Relaxed structures: In0.1875Ga0.8125As0.6875Sb0.3125/In0.375Al0.625As on InP(001)

Each layer is strained to the substrate's lattice, and an alloy is one quasirandom cell.

A superlattice of the two layers (Al15As42Ga20In13Sb6), relaxed in r2SCAN:
96
Lattice="8.3226 0 0 0 8.3226 0 0 0 34.8557" pbc="T T T"
In 0.088 8.276 0.723
Ga 0.009 4.198 0.832
Ga 4.151 4.195 0.834
Ga 4.078 8.287 0.763
As 2.098 4.183 2.236
As 6.225 4.176 2.224
As 2.167 8.308 2.295
Sb 6.166 8.317 2.312
Ga 2.122 2.099 3.64
Ga 6.209 2.204 3.731
Ga 6.216 6.126 3.716
Ga 2.116 6.231 3.653
As 0.031 2.173 5.007
As 0.012 6.157 4.988
As 4.135 2.092 5.147
As 4.156 6.227 5.091
Ga 0.073 4.181 6.432
Ga 4.076 4.198 6.474
Ga 4.171 8.273 6.545
In 8.299 8.312 6.499
As 2.066 4.274 7.857
Sb 6.239 4.168 7.968
As 2.151 8.2 7.969
As 6.165 8.293 8.062
In 2.115 2.12 9.32
Ga 2.032 6.188 9.423
Ga 6.189 2 9.46
Ga 6.298 6.295 9.541
As 0.039 6.151 10.918
Sb 8.27 2.161 10.993
Sb 4.126 6.235 11.047
Sb 4.19 2.085 11.125
In 0.114 8.214 12.522
Ga 8.315 4.258 12.559
Ga 4.049 8.305 12.647
Ga 4.179 4.183 12.671
As 2.075 4.179 14
As 6.257 4.199 14.035
Sb 6.189 8.306 14.124
As 2.14 8.319 14.164
Ga 2.088 2.136 15.472
Ga 6.244 2.206 15.525
Ga 6.222 6.132 15.549
Ga 2.114 6.198 15.46
As 0.028 6.133 16.813
As 4.152 2.122 16.925
As 0.018 2.196 16.872
As 4.145 6.202 16.905
Al 0.026 4.198 18.309
Al 4.143 4.186 18.318
In 0.005 8.294 18.303
Al 4.161 8.297 18.261
As 6.245 4.265 19.645
As 2.085 4.261 19.687
As 6.122 8.229 19.746
As 2.206 8.229 19.754
In 2.123 2.106 21.192
In 6.206 2.117 21.174
Al 2.119 6.22 21.188
Al 6.209 6.213 21.173
As 0 6.244 22.499
As 4.167 6.131 22.622
As 8.321 2.074 22.683
As 4.169 2.184 22.804
In 0.001 4.204 24.178
Al 4.164 4.197 24.183
In -0.001 8.275 24.182
In 4.165 8.28 24.185
As 2.191 4.178 25.668
As 6.135 4.179 25.668
As 2.08 8.317 25.779
As 6.245 8.317 25.779
Al 2.112 2.115 27.078
Al 6.212 2.114 27.075
Al 2.113 6.218 27.071
Al 6.211 6.22 27.068
As 8.321 2.193 28.405
As 8.32 6.132 28.354
As 4.165 2.073 28.513
As 4.165 6.255 28.467
Al 4.169 4.192 29.838
Al 8.313 4.195 29.856
In 0 8.295 29.854
Al 4.162 8.293 29.894
As 2.095 4.269 31.18
As 6.224 4.259 31.224
As 2.171 8.229 31.345
As 6.151 8.227 31.35
In 2.113 2.149 32.727
Al 2.111 6.184 32.733
In 6.204 2.121 32.769
Al 6.206 6.201 32.761
As 0.012 6.111 34.082
As 4.142 6.207 34.192
As 0.016 2.204 34.261
As 4.137 2.105 34.367
